Relaxed surfaces of HgSn4 (P6/mmm)

Miller indices refer to the conventional cell with roughly a = 3.2 Å, c = 15.0 Å. A slab's termination, or an adsorbate's site, needn't be the most stable one. Unless it was free, the lattice is the bulk crystal's, which may come from another functional.

A (10-10) slab (6 Hg and 24 Sn atoms), relaxed in r2SCAN:
30
Lattice="3.2443 0 0 0 14.994 0 0 0 28.3284" pbc="T T F"
Hg 0 0 7.049
Sn 0 2.93 7.115
Sn 0 12.064 7.115
Sn 0 5.975 7.186
Sn 0 9.019 7.186
Sn 1.622 2.925 9.808
Sn 1.622 12.069 9.808
Hg 1.622 0 9.919
Sn 1.622 5.972 9.873
Sn 1.622 9.022 9.873
Hg 0 0 12.743
Sn 0 2.927 12.798
Sn 0 5.964 12.781
Sn 0 9.03 12.781
Sn 0 12.067 12.798
Sn 1.622 2.927 15.531
Sn 1.622 5.964 15.548
Sn 1.622 9.03 15.548
Sn 1.622 12.067 15.531
Hg 1.622 0 15.585
Hg 0 0 18.409
Sn 0 2.925 18.521
Sn 0 5.972 18.456
Sn 0 9.022 18.456
Sn 0 12.069 18.521
Sn 1.622 5.975 21.142
Sn 1.622 9.019 21.142
Sn 1.622 2.93 21.213
Sn 1.622 12.064 21.213
Hg 1.622 0 21.28

A (20-21) slab (8 Hg and 32 Sn atoms), relaxed in r2SCAN:
40
Lattice="3.2443 0 0 1.6222 30.1194 0 0 0 25.1881" pbc="T T F"
Sn 3.347 9.102 7.246
Sn 3.307 12.024 7.695
Hg 3.289 14.934 7.698
Sn 3.26 17.847 7.882
Sn 3.26 20.875 8.361
Sn 3.256 23.887 8.67
Sn 3.262 26.949 8.723
Hg 3.282 29.917 8.918
Sn 1.679 2.777 9.216
Sn 1.658 5.756 9.747
Sn 1.742 8.791 9.888
Sn 1.711 11.856 10.359
Sn 1.641 17.619 10.52
Hg 1.662 14.742 10.632
Sn 1.629 20.64 11.025
Sn 1.631 23.669 11.333
Sn 1.643 26.743 11.369
Hg 1.644 29.634 11.764
Sn 3.318 2.435 11.867
Sn 3.3 5.45 12.376
Sn 3.188 8.43 12.812
Sn 3.171 11.445 13.321
Hg 3.222 14.366 13.424
Sn 3.223 17.257 13.82
Sn 3.235 20.331 13.855
Sn 3.237 23.359 14.163
Hg 3.204 29.257 14.556
Sn 3.226 26.38 14.668
Sn 1.533 2.024 14.829
Sn 1.502 5.089 15.3
Sn 1.586 8.124 15.441
Sn 1.565 11.103 15.972
Hg 1.584 14.082 16.27
Sn 1.605 17.051 16.465
Sn 1.61 20.112 16.518
Sn 1.607 23.125 16.827
Sn 1.606 26.153 17.306
Sn 3.182 1.856 17.493
Hg 1.578 29.066 17.49
Sn 3.141 4.778 17.942

A (11-20) slab (7 Hg and 28 Sn atoms), relaxed in r2SCAN:
35
Lattice="5.6194 0 0 0 14.994 0 0 0 24.013" pbc="T T F"
Hg 0 0 7.16
Sn 0 2.942 7.269
Sn 0 12.052 7.269
Sn 0 5.993 7.429
Sn 0 9.001 7.429
Sn 2.81 2.937 8.614
Sn 2.81 12.057 8.614
Hg 2.81 0 8.721
Sn 2.81 5.984 8.752
Sn 2.81 9.01 8.752
Sn 0 2.939 10.301
Sn 0 12.055 10.301
Hg 0 0 10.396
Sn 0 5.983 10.436
Sn 0 9.011 10.436
Hg 2.81 0 12.007
Sn 2.81 2.9 12.007
Sn 2.81 5.986 12.007
Sn 2.81 9.008 12.007
Sn 2.81 12.094 12.007
Hg 0 0 13.617
Sn 0 5.983 13.577
Sn 0 9.011 13.577
Sn 0 2.939 13.712
Sn 0 12.055 13.712
Hg 2.81 0 15.292
Sn 2.81 5.984 15.261
Sn 2.81 9.01 15.261
Sn 2.81 2.937 15.399
Sn 2.81 12.057 15.399
Sn 0 5.993 16.584
Sn 0 9.001 16.584
Sn 0 2.942 16.744
Sn 0 12.052 16.744
Hg 0 0 16.853

A (10-11) slab (6 Hg and 24 Sn atoms), relaxed in r2SCAN:
30
Lattice="3.2443 0 0 1.6222 15.255 0 0 0 30.2937" pbc="T T F"
Sn 3.526 9.142 7.087
Sn 3.402 12.002 7.922
Hg 3.444 14.912 8.149
Sn 1.81 2.55 8.652
Sn 1.838 5.51 9.403
Sn 1.944 8.526 9.689
Sn 1.784 11.515 10.554
Hg 1.778 14.387 10.998
Sn 3.406 2.029 11.3
Sn 3.502 4.984 12.006
Sn 3.256 7.926 12.694
Sn 3.277 10.855 13.418
Hg 3.282 13.746 13.753
Sn 1.559 1.375 14.192
Sn 1.483 4.319 14.929
Sn 1.762 7.314 15.365
Sn 1.686 10.258 16.102
Hg 1.585 13.142 16.54
Sn 3.211 0.777 16.876
Sn 3.232 3.707 17.6
Sn 2.987 6.648 18.288
Sn 3.082 9.603 18.994
Hg 3.088 12.5 19.296
Sn 1.46 0.118 19.74
Sn 1.301 3.107 20.605
Sn 1.407 6.123 20.89
Sn 1.434 9.083 21.642
Hg 1.423 11.975 22.144
Sn 4.709 14.885 22.372
Sn 2.962 2.491 23.207
